Relaxed structures from a DFT study of an O vacancy near the interface of amorphous Al2O3 on β-Ga2O3(-201)

They can include metastable forms and reference structures, such as a clean host or a free molecule. Learned potentials proposed many of the starting structures, and made any amorphous part.

A periodic cell (Al48Ga60O161), relaxed in r2SCAN:
269
Lattice="10.5862 0 0 0.3246 10.5813 0 0 0 25.3893" pbc="T T T"
Al 0.528 9.911 0.047
Ga 5.948 8.689 0.229
Ga 9.926 2.206 0.329
Ga 3.718 6.598 0.275
Ga 7.871 0.13 0.479
Ga 1.74 4.172 0.524
O 5.531 6.891 0.679
O 3.428 4.811 0.821
O 7.672 9.009 0.965
O 0.997 2.613 1.089
O 0.466 5.471 1.094
O 8.452 6.083 1.118
O 4.772 9.916 1.143
O 9.632 0.438 1.162
O 3.944 1.9 1.205
O 8.667 3.327 1.19
O 6.187 4 1.174
O 6.69 1.42 1.251
O 2.649 7.676 1.276
O 10.537 8.472 1.289
O 1.882 10.411 1.314
Ga 6.47 5.844 2.024
Ga 4.376 3.735 2.113
Ga 8.728 7.998 2.194
Ga 3.226 9.247 2.21
Ga 2.091 1.564 2.258
Ga 1.078 7.169 2.261
Ga 5.068 0.765 2.446
Ga 7.266 2.871 2.529
Ga 9.383 4.968 2.495
Ga 10.867 10.087 2.646
O 2.76 3.198 3.12
O 4.954 5.304 3.122
O 7.135 7.337 3.107
O 3.327 0.378 3.304
O 5.511 2.494 3.344
O 7.692 4.605 3.339
O 9.91 6.713 3.253
O 2.095 6.005 3.421
O 4.317 8.152 3.411
O 1.519 8.812 3.408
O 9.271 9.433 3.431
O 0.644 1.048 3.495
O 10.522 3.881 3.493
O 6.489 10.215 3.478
O 8.364 1.732 3.56
Ga 3.8 6.471 3.996
Ga 6.013 8.5 4.039
Ga 1.657 4.336 4.071
Ga 7.809 0.08 4.174
Ga 10.029 2.239 4.176
Ga 9.744 6.893 5.143
Ga 3.186 0.524 5.176
Ga 5.369 2.644 5.217
Ga 7.555 4.77 5.214
Ga 1.375 8.959 5.262
O 4.896 0.946 5.716
O 7.079 3.073 5.733
O 9.27 5.2 5.705
O 0.845 7.28 5.74
O 3.066 9.429 5.754
O 4.206 3.848 5.93
O 1.471 4.486 5.929
O 6.395 5.969 5.93
O 3.654 6.608 5.886
O 8.589 8.068 5.943
O 5.855 8.711 5.911
O 7.679 0.267 6.003
O 2.046 1.724 5.961
O 9.86 2.394 6.006
O 10.778 10.177 5.976
Ga 4.844 5.383 6.945
Ga 0.491 1.141 6.996
Ga 8.092 2.033 7.026
Ga 2.664 3.257 6.974
Ga 10.277 4.149 6.994
Ga 1.888 6.237 6.959
Ga 7.039 7.492 6.964
Ga 4.088 8.353 6.959
Ga 9.219 9.598 6.993
Ga 6.244 10.483 6.989
O 9.303 0.784 8.016
O 6.534 1.448 8.023
O 0.905 2.906 8
O 8.715 3.578 8.022
O 3.091 5.019 7.983
O 0.339 5.666 8.017
O 5.268 7.12 7.985
O 2.516 7.778 7.977
O 7.448 9.233 8.002
O 4.705 9.892 8
O 1.524 0.079 8.231
O 3.705 2.203 8.221
O 5.872 4.328 8.223
O 8.06 6.43 8.225
O 10.249 8.539 8.229
Ga 3.227 0.513 8.769
Ga 5.388 2.652 8.803
Ga 7.559 4.765 8.817
Ga 9.757 6.859 8.783
Ga 1.366 8.97 8.768
Ga 0.749 3.065 9.848
Ga 2.948 5.163 9.834
Ga 5.138 7.262 9.842
Ga 9.158 0.93 9.864
Ga 7.316 9.374 9.856
O 0.262 1.388 10.442
O 2.444 3.496 10.438
O 4.623 5.607 10.474
O 6.816 7.705 10.463
O 8.996 9.835 10.452
O 5.834 0.001 10.634
O 3.094 0.663 10.639
O 10.142 4.253 10.604
O 3.976 8.468 10.606
O 1.219 9.119 10.637
O 7.994 2.124 10.66
O 5.255 2.793 10.681
O 7.414 4.909 10.697
O 1.803 6.342 10.685
O 9.618 7.02 10.661
Ga 1.321 0.299 11.622
Ga 0.182 5.784 11.625
Ga 2.42 7.915 11.624
Ga 4.612 9.992 11.617
Ga 6.442 1.537 11.656
Ga 3.498 2.417 11.657
Ga 8.616 3.672 11.658
Ga 5.66 4.54 11.72
Ga 7.836 6.649 11.722
Ga 10.047 8.755 11.666
O 4.707 1.191 12.732
O 1.96 1.815 12.665
O 4.076 3.974 12.714
O 8.5 8.179 12.705
O 2.854 9.639 12.667
O 10.682 10.295 12.659
O 6.874 3.316 12.784
O 1.169 4.69 12.807
O 9.056 5.435 12.773
O 6.285 6.064 12.767
O 0.654 7.559 12.774
O 7.464 0.473 12.888
O 9.647 2.607 12.865
O 3.423 6.919 12.933
O 5.633 8.936 12.88
Ga 2.842 5.228 13.242
Ga 9.179 0.91 13.341
Ga 0.774 3.002 13.365
Ga 7.331 9.363 13.422
Ga 5.123 7.284 13.486
Al 2.777 9.744 14.422
Al 4.652 1.219 14.513
Al 6.853 3.389 14.571
Al 9.079 5.527 14.573
Al 0.532 7.681 14.561
O 4.422 10.179 14.986
O 6.262 1.776 15.064
O 8.507 3.911 15.113
O 2.679 5.124 15.069
O 10.698 6.031 15.116
O 1.273 0.233 15.162
O 9.072 0.996 15.196
O 0.711 2.909 15.206
O 2.142 8.253 15.155
O 3.479 2.329 15.319
O 5.581 4.517 15.308
O 7.239 9.501 15.286
O 7.969 6.691 15.355
O 5.284 7.378 15.357
O 9.969 8.772 15.402
Al 3.872 4.025 15.743
Al 1.822 1.703 16.003
Al 6.395 6.096 15.987
Al 7.308 0.682 16.136
Al 9.65 2.733 16.183
Al 5.548 9.071 16.179
Al 10.499 10.365 16.161
Al 1.309 5.251 16.35
Al 8.456 8.296 16.411
Al 2.334 8.341 16.948
O 5.647 0.132 17.123
O 0.117 1.388 17.126
O 8.023 2.269 17.076
O 10.594 4.194 17.195
O 8.738 10.201 17.241
O 2.943 4.32 17.274
O 1.521 6.798 17.331
O 3.937 9.07 17.288
O 6.914 5.213 17.428
O 6.753 8.06 17.356
O 1.024 9.462 17.471
O 2.599 1.062 17.559
O 9.324 7.197 17.723
Al 4.081 0.161 17.934
Al 7.162 3.357 18.21
Al 1.057 0.433 18.311
O 5.335 3.322 18.347
Al 8.197 5.968 18.35
Al 3.885 4.218 18.703
Al 0.366 7.426 18.681
Al 7.938 0.475 18.849
Al 10.308 4.147 18.923
O 8.555 4.308 19.003
Al 6.682 8.298 19.119
O 6.935 1.852 19.354
O 0.232 5.76 19.578
O 2.174 7.915 19.605
O 4.446 0.605 19.709
O 4.324 5.633 19.651
O 7.481 6.798 19.743
O 4.976 8.466 19.695
O 7.67 9.587 19.726
O 9.341 0.608 19.837
Al 5.272 2.292 19.875
O 0.494 2.89 19.878
O 10.383 8.554 19.945
O 1.302 0.159 19.97
O 3.43 3.109 19.997
Al 3.701 7.252 20.064
Al 4.453 9.822 20.793
Al 0.043 1.256 20.925
Al 1.938 3.128 20.86
Al 1.319 9.089 20.865
Al 9.17 9.582 20.873
O 5.74 3.496 21.215
Al 0.397 5.869 21.331
Al 5.017 5.312 21.351
Al 8.037 6.485 21.4
O 4.134 6.908 21.747
O 1.71 4.691 21.75
O 9.307 5.246 21.836
O 2.989 9.456 21.776
O 8.747 7.997 21.938
O 10.677 10.229 21.926
O 1.631 1.841 21.968
O 0.994 7.367 22.025
O 6.444 6.208 22.097
O 5.574 9.371 22.058
O 9.555 2.196 22.22
O 8.195 10.576 22.271
Al 5.451 7.635 22.786
Al 9.034 3.736 22.913
O 4.384 4.609 22.921
Al 5.76 3.467 23.008
Al 6.835 9.947 23.077
Al 9.318 0.637 23.224
Al 2.688 4.759 23.259
O 7.377 3.85 23.633
Al 3.183 9.442 23.573
Al 1.8 1.713 23.698
Al 8.827 8.186 23.703
Al 1.096 7.377 23.765
O 7.02 8.216 23.814
O 3.162 0.565 24.071
O 2.175 3.371 24.195
O 2.286 6.159 24.241
O 9.989 6.95 24.244
O 4.367 8.205 24.155
O 0.305 1.001 24.348
O 5.472 2.372 24.318
O 1.616 8.966 24.268
O 9.953 4.094 24.383
O 9.51 9.672 24.359
O 8.322 1.579 24.619
O 6.246 10.475 24.611
Al 4.582 1.018 25.137
Al 7.047 2.876 25.274
Al 9.685 5.567 25.315

A periodic cell (Al48Ga60O161, charge +1, net moment 1 μB), relaxed in r2SCAN:
269
Lattice="10.5862 0 0 0.3246 10.5813 0 0 0 25.3893" pbc="T T T"
Al 0.514 9.923 0.042
Ga 5.938 8.694 0.225
Ga 9.914 2.222 0.332
Ga 3.701 6.611 0.264
Ga 7.864 0.134 0.476
Ga 1.725 4.186 0.508
O 5.513 6.898 0.686
O 3.411 4.822 0.825
O 7.654 9.019 0.976
O 0.991 2.627 1.091
O 0.446 5.478 1.097
O 8.431 6.096 1.123
O 4.757 9.919 1.146
O 9.621 0.447 1.167
O 3.933 1.906 1.205
O 8.696 3.352 1.243
O 6.182 4.004 1.171
O 6.684 1.432 1.252
O 2.634 7.678 1.28
O 10.519 8.475 1.294
O 1.869 10.417 1.316
Ga 6.46 5.851 2.022
Ga 4.362 3.742 2.109
Ga 8.714 7.998 2.191
Ga 3.211 9.252 2.205
Ga 2.077 1.571 2.255
Ga 1.06 7.169 2.258
Ga 5.056 0.772 2.44
Ga 7.257 2.878 2.525
Ga 9.37 4.95 2.483
Ga 10.853 10.089 2.642
O 2.753 3.2 3.129
O 4.943 5.309 3.12
O 7.119 7.343 3.111
O 3.314 0.385 3.302
O 5.499 2.501 3.341
O 7.675 4.614 3.342
O 9.894 6.708 3.251
O 2.082 6.008 3.421
O 4.303 8.158 3.41
O 1.503 8.815 3.408
O 9.258 9.434 3.433
O 0.631 1.052 3.494
O 10.512 3.886 3.506
O 6.475 10.224 3.477
O 8.348 1.737 3.566
Ga 3.787 6.477 3.985
Ga 5.998 8.509 4.029
Ga 1.646 4.34 4.066
Ga 7.796 0.084 4.167
Ga 10.016 2.241 4.171
Ga 9.734 6.89 5.136
Ga 3.174 0.525 5.172
Ga 5.358 2.645 5.213
Ga 7.545 4.771 5.213
Ga 1.364 8.96 5.26
O 4.885 0.948 5.709
O 7.067 3.075 5.729
O 9.258 5.201 5.703
O 0.834 7.28 5.731
O 3.055 9.43 5.746
O 4.197 3.848 5.925
O 1.463 4.486 5.923
O 6.385 5.969 5.925
O 3.645 6.608 5.875
O 8.58 8.066 5.936
O 5.846 8.711 5.901
O 7.668 0.265 5.997
O 2.035 1.725 5.956
O 9.85 2.394 6.001
O 10.767 10.177 5.972
Ga 4.832 5.384 6.94
Ga 4.078 8.354 6.949
Ga 0.479 1.142 6.992
Ga 8.082 2.033 7.019
Ga 2.654 3.258 6.97
Ga 10.266 4.149 6.989
Ga 1.877 6.237 6.951
Ga 7.028 7.493 6.958
Ga 9.208 9.598 6.987
Ga 6.234 10.484 6.981
O 9.29 0.785 8.008
O 6.522 1.45 8.011
O 0.893 2.908 7.992
O 8.702 3.58 8.011
O 3.079 5.022 7.974
O 0.327 5.667 8.004
O 5.256 7.123 7.975
O 2.503 7.781 7.961
O 7.436 9.233 7.993
O 4.694 9.894 7.985
O 1.517 0.076 8.217
O 3.697 2.2 8.208
O 5.863 4.326 8.211
O 8.052 6.428 8.212
O 10.241 8.535 8.215
Ga 3.217 0.513 8.76
Ga 5.377 2.652 8.795
Ga 7.548 4.766 8.809
Ga 9.746 6.859 8.775
Ga 1.355 8.971 8.759
Ga 0.739 3.065 9.844
Ga 2.938 5.164 9.828
Ga 5.127 7.263 9.835
Ga 7.306 9.374 9.85
Ga 9.148 0.93 9.859
O 0.255 1.384 10.422
O 2.438 3.493 10.418
O 6.809 7.702 10.442
O 8.989 9.831 10.432
O 4.617 5.604 10.453
O 5.823 0.003 10.617
O 3.085 0.662 10.624
O 7.983 2.126 10.643
O 10.131 4.255 10.588
O 9.61 7.02 10.646
O 3.965 8.47 10.589
O 1.21 9.118 10.622
O 5.247 2.792 10.666
O 7.405 4.908 10.682
O 1.791 6.346 10.665
Ga 1.31 0.3 11.613
Ga 6.433 1.537 11.647
Ga 3.488 2.417 11.646
Ga 10.759 5.786 11.618
Ga 2.409 7.915 11.614
Ga 4.603 9.993 11.609
Ga 8.607 3.672 11.65
Ga 5.65 4.54 11.709
Ga 7.825 6.649 11.712
Ga 10.036 8.756 11.656
O 1.948 1.819 12.645
O 10.67 10.298 12.639
O 4.696 1.19 12.716
O 4.065 3.977 12.692
O 6.272 6.068 12.746
O 8.486 8.182 12.685
O 2.843 9.639 12.653
O 9.641 2.603 12.845
O 6.864 3.316 12.769
O 1.164 4.687 12.786
O 9.046 5.435 12.757
O 0.643 7.558 12.76
O 7.459 0.469 12.867
O 3.416 6.915 12.912
O 5.627 8.933 12.859
Ga 2.833 5.227 13.237
Ga 9.169 0.911 13.335
Ga 0.764 3.004 13.359
Ga 7.321 9.364 13.416
Ga 5.112 7.286 13.476
Al 2.766 9.744 14.413
Al 4.641 1.218 14.503
Al 6.843 3.389 14.56
Al 9.069 5.527 14.564
Al 0.521 7.681 14.553
O 6.253 1.775 15.045
O 4.413 10.176 14.968
O 1.261 0.235 15.147
O 8.498 3.91 15.095
O 2.671 5.122 15.059
O 10.69 6.029 15.1
O 2.132 8.251 15.143
O 9.06 0.996 15.185
O 0.7 2.911 15.195
O 3.468 2.33 15.305
O 5.57 4.518 15.293
O 7.957 6.692 15.338
O 5.273 7.379 15.341
O 7.228 9.502 15.274
O 9.956 8.773 15.389
Al 3.863 4.023 15.739
Al 1.81 1.703 15.994
Al 6.385 6.099 15.977
Al 7.294 0.686 16.129
Al 9.638 2.737 16.177
Al 5.535 9.072 16.169
Al 10.486 10.365 16.154
Al 1.299 5.251 16.345
Al 8.444 8.297 16.404
Al 2.321 8.342 16.939
O 5.634 0.135 17.109
O 0.106 1.389 17.115
O 8.007 2.275 17.062
O 10.579 4.194 17.185
O 8.724 10.203 17.233
O 2.925 4.323 17.264
O 1.506 6.8 17.323
O 6.737 8.061 17.345
O 3.925 9.071 17.277
O 6.902 5.216 17.416
O 2.588 1.064 17.548
O 1.012 9.464 17.461
O 9.308 7.2 17.714
Al 4.07 0.163 17.925
Al 7.146 3.362 18.198
Al 1.048 0.436 18.301
O 5.317 3.329 18.335
Al 8.182 5.97 18.344
Al 3.866 4.224 18.696
Al 0.349 7.43 18.674
Al 7.918 0.477 18.843
Al 10.29 4.149 18.915
O 8.538 4.31 18.996
Al 6.664 8.3 19.11
O 6.914 1.857 19.341
O 4.305 5.639 19.646
O 0.212 5.763 19.57
O 2.154 7.921 19.599
O 4.428 0.607 19.702
O 7.464 6.801 19.736
O 4.959 8.468 19.694
O 7.648 9.59 19.723
O 9.313 0.613 19.842
Al 5.253 2.297 19.862
O 0.472 2.893 19.873
O 10.362 8.557 19.942
O 1.278 0.165 19.963
O 3.412 3.114 19.988
Al 3.68 7.257 20.058
Al 1.92 3.132 20.85
Al 4.434 9.825 20.787
Al 10.608 1.263 20.917
Al 1.299 9.096 20.855
Al 9.149 9.589 20.867
O 5.718 3.5 21.209
Al 4.998 5.319 21.343
Al 0.378 5.873 21.321
Al 8.018 6.492 21.393
O 1.691 4.695 21.743
O 4.111 6.912 21.744
O 9.288 5.255 21.839
O 2.967 9.46 21.771
O 8.722 8.008 21.936
O 10.656 10.236 21.927
O 1.614 1.847 21.963
O 0.973 7.368 22.023
O 6.424 6.216 22.093
O 5.544 9.379 22.066
O 9.538 2.206 22.225
O 7.848 0.005 22.279
Al 5.428 7.638 22.779
Al 9.014 3.745 22.914
O 4.367 4.618 22.919
Al 5.737 3.474 22.998
Al 6.811 9.954 23.077
Al 9.302 0.647 23.22
Al 2.668 4.767 23.247
O 7.352 3.853 23.634
Al 3.161 9.443 23.564
Al 1.779 1.72 23.69
Al 8.807 8.199 23.698
Al 1.076 7.381 23.76
O 6.998 8.224 23.82
O 3.138 0.566 24.071
O 2.155 3.381 24.19
O 2.263 6.159 24.246
O 9.967 6.964 24.247
O 4.342 8.198 24.16
O 5.443 2.375 24.309
O 1.596 8.969 24.27
O 0.287 1.01 24.352
O 9.927 4.101 24.394
O 9.484 9.687 24.368
O 8.31 1.603 24.636
O 6.229 10.483 24.616
Al 4.555 1.02 25.13
Al 7.006 2.871 25.257
Al 9.664 5.582 25.316

A periodic cell (Al48Ga60O161), relaxed in r2SCAN:
269
Lattice="10.5862 0 0 0.3246 10.5813 0 0 0 25.3893" pbc="T T T"
Al 0.454 9.943 0.024
Ga 5.969 8.686 0.106
Ga 3.676 6.664 0.217
Ga 7.816 0.144 0.396
Ga 9.875 2.254 0.352
Ga 1.68 4.244 0.442
O 3.371 4.862 0.824
O 5.442 6.95 0.789
O 7.598 9.081 1.032
O 0.979 2.678 1.089
O 0.393 5.526 1.077
O 4.765 9.962 1.093
O 9.583 0.47 1.175
O 3.884 1.915 1.233
O 6.195 4.021 1.163
O 8.383 6.139 1.165
O 6.65 1.441 1.257
O 2.607 7.698 1.284
O 10.484 8.497 1.309
O 1.847 10.435 1.313
O 8.802 3.391 1.403
Ga 6.451 5.891 2.021
Ga 4.337 3.767 2.086
Ga 2.076 1.605 2.228
Ga 1.036 7.19 2.246
Ga 8.686 8.031 2.183
Ga 3.212 9.28 2.164
Ga 5.069 0.798 2.419
Ga 7.268 2.901 2.489
Ga 9.379 4.951 2.477
Ga 10.838 10.115 2.626
O 4.937 5.313 3.131
O 2.764 3.212 3.164
O 7.12 7.364 3.158
O 3.317 0.388 3.296
O 5.505 2.527 3.337
O 9.893 6.72 3.261
O 7.665 4.64 3.361
O 2.072 6.033 3.429
O 4.287 8.193 3.416
O 1.487 8.837 3.407
O 0.628 1.079 3.487
O 9.257 9.448 3.456
O 6.455 10.259 3.508
O 8.328 1.767 3.599
O 10.521 3.93 3.567
Ga 3.783 6.5 3.958
Ga 5.987 8.538 4.017
Ga 1.66 4.36 4.071
Ga 7.794 0.103 4.158
Ga 10.011 2.266 4.153
Ga 9.755 6.888 5.133
Ga 3.194 0.526 5.155
Ga 5.379 2.651 5.198
Ga 7.562 4.773 5.211
Ga 1.382 8.959 5.249
O 4.896 0.961 5.718
O 9.268 5.21 5.728
O 0.852 7.282 5.741
O 7.078 3.085 5.752
O 3.07 9.436 5.75
O 4.225 3.846 5.942
O 1.496 4.491 5.936
O 6.411 5.967 5.947
O 3.669 6.61 5.867
O 5.865 8.713 5.9
O 7.689 0.263 5.998
O 2.064 1.72 5.965
O 9.874 2.394 6
O 8.61 8.061 5.951
O 10.794 10.172 5.983
Ga 4.855 5.386 6.946
Ga 4.102 8.355 6.942
Ga 0.507 1.138 6.99
Ga 8.109 2.031 7.016
Ga 2.682 3.256 6.978
Ga 10.292 4.147 6.989
Ga 1.903 6.237 6.957
Ga 7.056 7.493 6.963
Ga 9.236 9.592 6.99
Ga 6.258 10.486 6.976
O 9.32 0.781 8.007
O 6.549 1.448 8.008
O 0.922 2.904 7.997
O 8.735 3.576 8.016
O 3.11 5.027 7.988
O 0.354 5.663 8.007
O 5.281 7.128 7.977
O 2.531 7.783 7.958
O 7.462 9.233 7.993
O 4.719 9.894 7.981
O 1.546 0.067 8.219
O 3.727 2.193 8.209
O 5.896 4.324 8.211
O 8.089 6.426 8.216
O 10.275 8.526 8.221
Ga 3.244 0.509 8.765
Ga 5.408 2.649 8.793
Ga 7.58 4.765 8.807
Ga 9.783 6.851 8.796
Ga 1.387 8.963 8.776
Ga 5.176 7.257 9.845
Ga 9.2 0.914 9.865
Ga 0.793 3.048 9.857
Ga 2.984 5.156 9.858
Ga 7.352 9.367 9.857
O 0.312 1.36 10.409
O 2.496 3.472 10.405
O 4.677 5.589 10.434
O 6.867 7.687 10.423
O 9.044 9.81 10.417
O 3.126 0.642 10.625
O 8.041 2.118 10.631
O 10.218 4.244 10.629
O 4.008 8.444 10.613
O 1.26 9.094 10.635
O 6.189 10.577 10.608
O 5.299 2.777 10.656
O 7.475 4.896 10.674
O 1.829 6.344 10.659
O 9.671 6.992 10.663
Ga 1.357 0.283 11.63
Ga 6.486 1.531 11.646
Ga 4.645 9.987 11.623
Ga 3.536 2.414 11.663
Ga 8.671 3.66 11.659
Ga 5.702 4.533 11.71
Ga 0.264 5.768 11.686
Ga 7.894 6.634 11.713
Ga 2.459 7.875 11.661
Ga 10.089 8.738 11.667
O 1.99 1.812 12.641
O 10.71 10.29 12.631
O 4.737 1.175 12.713
O 6.934 3.3 12.737
O 4.132 3.96 12.669
O 6.327 6.07 12.707
O 8.531 8.177 12.667
O 2.88 9.613 12.667
O 7.523 0.452 12.837
O 9.717 2.586 12.836
O 9.121 5.415 12.776
O 0.69 7.537 12.784
O 5.684 8.915 12.831
O 1.303 4.682 12.853
O 3.465 6.848 12.948
Ga 9.222 0.906 13.352
Ga 0.827 3.005 13.396
Ga 7.368 9.356 13.414
Ga 2.971 5.153 13.463
Ga 5.163 7.275 13.467
Al 2.797 9.735 14.438
Al 4.672 1.213 14.518
Al 6.888 3.383 14.535
Al 9.143 5.491 14.601
Al 0.569 7.639 14.6
O 4.455 10.154 14.942
O 6.301 1.762 15.002
O 1.301 0.248 15.147
O 8.545 3.869 15.086
O 0.194 5.971 15.117
O 9.089 0.988 15.189
O 0.744 2.919 15.225
O 5.669 4.534 15.209
O 2.172 8.236 15.159
O 2.884 5.048 15.272
O 8.017 6.677 15.316
O 5.336 7.376 15.313
O 7.266 9.494 15.254
O 3.53 2.311 15.358
O 9.994 8.755 15.394
Al 6.437 6.074 15.925
Al 1.862 1.716 16.014
Al 7.311 0.669 16.112
Al 4.07 3.898 16.104
Al 9.647 2.728 16.219
Al 5.565 9.056 16.167
Al 10.503 10.353 16.176
Al 8.468 8.294 16.426
Al 1.365 5.154 16.452
Al 2.348 8.31 16.966
O 5.652 0.13 17.068
O 0.114 1.374 17.127
O 7.975 2.236 17.091
O 10.482 4.173 17.191
O 8.733 10.193 17.228
O 1.512 6.782 17.346
O 6.753 8.078 17.334
O 3.956 9.052 17.264
O 2.659 4.171 17.443
O 6.934 5.244 17.396
O 1.046 9.456 17.455
O 2.611 1.038 17.554
O 5.102 3.506 17.662
O 9.318 7.187 17.7
Al 4.101 0.147 17.925
Al 6.971 3.395 18.098
Al 1.081 0.426 18.292
Al 8.216 5.937 18.362
Al 3.823 4.084 18.737
Al 0.332 7.419 18.69
Al 7.8 0.551 18.807
Al 10.22 4.098 18.924
O 8.464 4.248 18.991
Al 6.635 8.271 19.109
O 6.618 1.913 19.196
O 10.707 5.742 19.558
O 2.111 7.892 19.629
O 4.368 0.432 19.685
O 4.197 5.534 19.68
O 7.492 6.806 19.718
O 4.933 8.328 19.719
O 7.552 9.638 19.692
O 9.152 0.695 19.879
O 0.473 2.87 19.863
O 10.302 8.583 19.922
O 1.171 0.166 19.962
O 3.503 2.923 20.029
Al 3.619 7.158 20.113
Al 5.245 2.006 20.371
Al 1.948 3.061 20.829
Al 4.407 9.696 20.805
Al 10.53 1.275 20.904
Al 1.23 9.095 20.853
Al 9.05 9.615 20.861
O 5.823 3.67 21.035
Al 0.334 5.817 21.306
Al 5.034 5.293 21.362
Al 7.996 6.503 21.392
O 1.676 4.657 21.675
O 9.245 5.243 21.842
O 4.095 6.865 21.805
O 2.906 9.416 21.774
O 8.637 8.046 21.923
O 10.589 10.244 21.921
O 1.569 1.819 21.964
O 0.902 7.324 22.003
O 6.415 6.24 22.067
O 5.543 9.356 22.1
O 9.495 2.221 22.238
O 8.126 10.574 22.306
Al 6.122 0.21 22.682
Al 5.628 3.149 22.796
O 4.303 4.424 22.801
Al 5.494 7.66 22.823
Al 8.897 3.745 22.909
Al 9.246 0.655 23.208
Al 2.65 4.76 23.182
O 7.202 3.728 23.529
Al 3.1 9.408 23.56
Al 1.734 1.718 23.687
Al 0.97 7.373 23.736
Al 8.611 8.3 23.671
O 6.914 7.938 23.998
O 3.054 0.529 24.104
O 2.064 3.405 24.158
O 2.184 6.134 24.221
O 9.856 7.05 24.241
O 4.267 8.159 24.19
O 1.52 8.954 24.264
O 0.233 1.028 24.362
O 5.28 2.395 24.395
O 9.768 4.155 24.414
O 9.4 9.735 24.398
O 6.206 10.503 24.476
O 8.261 1.678 24.676
Al 4.492 0.947 25.152
Al 6.829 2.877 25.168
Al 9.578 5.666 25.299
